Relaxed surfaces of LaPdIn (P-62m)

Miller indices refer to the conventional cell with roughly a = 7.8 Å, c = 4.2 Å. A slab's termination, or an adsorbate's site, needn't be the most stable one. Unless it was free, the lattice is the bulk crystal's, which may come from another functional.

A (11-21) slab (12 In, 12 La and 12 Pd atoms), relaxed in r2SCAN with the first 18 atoms held:
36
Lattice="8.8238 0 0 -1.4883 8.6974 0 0 0 25.6055" pbc="T T F"
In 0.133 0.158 10.659
Pd 1.949 2.311 10.688
La 5.323 6.312 11.173
In 4.606 2.901 11.413
In 2.082 5.03 11.413
La 7.922 3.269 11.866
La 1.886 8.36 11.866
Pd 6.361 0.567 12.108
Pd -0.514 6.366 12.108
In 2.082 2.469 13.498
Pd 3.898 4.622 13.527
La 7.272 8.623 14.012
In 6.555 5.212 14.252
In 4.031 7.341 14.252
La 5.323 1.974 14.704
La 1.048 5.58 14.704
Pd 8.31 2.878 14.947
Pd 1.435 8.676 14.947
In 5.472 6.488 7.859
Pd 7.19 8.525 8.056
In 2.565 0.578 8.486
In 0.137 2.626 8.486
La 3.376 4.002 8.457
La 5.971 0.945 8.982
La -0.076 6.045 8.982
Pd 6.309 4.032 9.244
Pd 2.91 6.898 9.244
Pd 5.831 6.914 16.342
In 4 4.743 16.502
La 1.889 2.239 16.754
In 7.52 0.87 17.17
In -0.411 7.559 17.17
La 7.211 4.303 17.426
La 3.025 7.834 17.426
Pd 5.041 2.223 17.482
Pd 1.341 5.343 17.482

A (11-21) slab (24 In, 24 La and 24 Pd atoms), relaxed in r2SCAN with the first 26 atoms held:
72
Lattice="8.8238 0 0 2.9766 17.3948 0 0 0 27.025" pbc="T T F"
La 3.374 0.337 11.866
La 9.411 5.428 11.866
La 4.863 9.034 11.866
La 10.899 14.126 11.866
Pd 0.975 2.332 12.108
Pd 7.849 8.13 12.108
Pd 2.463 11.029 12.108
Pd 9.338 16.828 12.108
Pd 5.386 4.076 13.527
In 3.571 6.229 13.498
Pd 6.875 12.773 13.527
In 5.059 14.926 13.498
La 8.761 0.075 14.012
La 10.249 8.772 14.012
In 5.52 1.357 14.252
In 8.044 3.486 14.252
In 7.008 10.054 14.252
In 9.532 12.183 14.252
La 2.536 3.117 14.704
La 6.812 6.724 14.704
La 4.024 11.815 14.704
La 8.3 15.421 14.704
Pd 2.924 0.021 14.947
Pd 9.798 5.819 14.947
Pd 4.412 8.718 14.947
Pd 11.287 14.517 14.947
In 6.985 2.193 7.919
Pd 8.719 0.155 8.173
La 4.872 4.691 8.478
La 6.451 13.26 8.496
In 3.203 14.744 8.466
In 5.582 16.74 8.502
In 1.654 6.023 8.621
In 4.058 8.065 8.582
La 1.43 2.582 8.987
La 8.991 16.442 9.032
La 7.444 7.701 9.111
La 2.949 11.392 9.124
Pd 4.419 1.773 9.259
Pd 7.813 4.678 9.252
Pd 5.724 10.449 9.359
Pd 9.373 13.488 9.37
In 1.631 8.526 10.524
Pd 4.95 15.038 10.719
Pd 3.47 6.369 10.796
In 3.152 17.196 10.788
La 6.828 2.373 11.24
La 8.316 11.062 11.199
In 3.543 3.637 11.388
In 6.124 5.792 11.419
In 5.073 12.357 11.447
In 7.592 14.498 11.422
Pd 7.374 1.734 16.332
Pd 8.83 10.435 16.335
In 5.525 3.933 16.427
In 6.993 12.606 16.477
La 3.388 6.436 16.747
La 4.871 15.16 16.808
In 1.25 1.196 17.142
In 10.425 16.376 17.133
In 9.012 7.789 17.158
In 2.591 9.812 17.154
La 6.008 9.538 17.432
La 4.593 0.863 17.522
Pd 2.915 3.458 17.473
La 8.69 4.355 17.493
Pd 6.524 6.454 17.472
Pd 4.344 12.012 17.482
La 10.206 13.036 17.456
Pd 7.943 15.082 17.483
Pd 3.667 16.587 18.867
In 7.765 1.268 19.157

A (20-21) slab (12 In, 12 La and 12 Pd atoms), relaxed in r2SCAN with the first 15 atoms held:
36
Lattice="7.7885 0 0 3.8943 10.6906 0 0 0 25.2446" pbc="T T F"
Pd 3.894 6.245 11.309
La 5.509 8.926 11.298
In 6.835 0.567 11.717
La 4.559 3.217 11.745
Pd 7.789 3.217 11.745
In 6.835 5.868 11.772
Pd 3.894 0.19 12.181
La 9.403 8.199 12.192
In 1.906 4.826 13.053
La 1.615 1.453 13.915
Pd 3.894 9.462 13.925
In 6.835 3.784 14.334
La 4.559 6.435 14.361
Pd 7.789 6.435 14.361
In 6.835 9.085 14.389
In 5.668 8.993 7.997
La 5.542 5.704 8.807
Pd 4.086 3.011 8.985
In 2.926 7.972 8.991
In 6.932 2.58 9.098
La 8.52 10.666 9.127
Pd 3.871 10.586 9.244
Pd 7.813 7.666 9.514
La 9.402 4.998 9.634
In 1.906 1.612 10.275
La 5.521 0.709 14.851
Pd 3.916 3.414 14.867
In 9.661 8.029 15.859
Pd 7.928 2.066 16.402
La 9.426 4.669 16.491
Pd 7.651 9.785 16.819
In 6.935 7.032 17.019
La 4.623 9.647 16.957
In 2.937 1.643 17.115
Pd 4.098 6.608 17.116
La 5.576 3.887 17.278

A (10-11) slab (9 In, 9 La and 9 Pd atoms), relaxed in r2SCAN with the first 11 atoms held:
27
Lattice="7.7885 0 0 3.8943 7.918 0 0 0 25.9367" pbc="T T F"
La 5.509 5.536 11.051
In 1.906 1.086 11.353
La 9.403 4.554 11.654
In 10.73 7.597 12.218
Pd 7.789 7.089 12.53
La 4.559 2.172 13.119
Pd 7.789 2.172 13.119
Pd 3.894 5.173 13.708
In 6.835 4.665 14.021
La 5.509 7.708 14.584
In 1.906 3.258 14.886
In 5.853 6.822 7.986
La 1.523 2.446 8.295
In 3.04 5.477 8.716
Pd 7.953 5.014 9.065
La 4.671 0.059 9.578
Pd 7.787 0.058 9.589
Pd 3.784 2.958 10.154
In 6.762 2.581 10.38
La 9.418 6.692 15.25
In 6.709 1.792 15.816
Pd 3.779 1.369 16.118
La 4.646 4.27 16.589
Pd 7.749 4.328 16.612
Pd 4.13 7.438 17.055
In 6.862 6.74 17.505
La 1.462 1.913 17.872

A (11-20) slab (9 In, 9 La and 9 Pd atoms), relaxed in r2SCAN with the first 9 atoms held:
27
Lattice="4.1471 0 0 0 13.4902 0 0 0 26.2883" pbc="T T F"
In 2.074 1.651 11.714
In 2.074 11.839 11.714
Pd 0 0 12.668
Pd 2.074 4.497 12.668
Pd 2.074 8.993 12.668
La 0 6.745 13.332
La 0 2.797 14.282
La 0 10.693 14.282
In 2.074 0 14.574
In 2.074 5.111 7.895
In 2.074 8.379 7.895
Pd 0 6.745 8.797
Pd 2.074 2.382 8.999
Pd 2.074 11.109 8.999
La 0 0 9.417
La 0 3.94 10.398
La 0 9.55 10.398
In 2.074 6.745 10.729
In 2.074 5.059 15.587
In 2.074 8.431 15.587
Pd 0 6.745 16.377
Pd 2.074 2.273 16.615
Pd 2.074 11.217 16.615
La 0 0 17.128
La 0 4.033 18.032
La 0 9.458 18.032
In 2.074 6.745 18.362
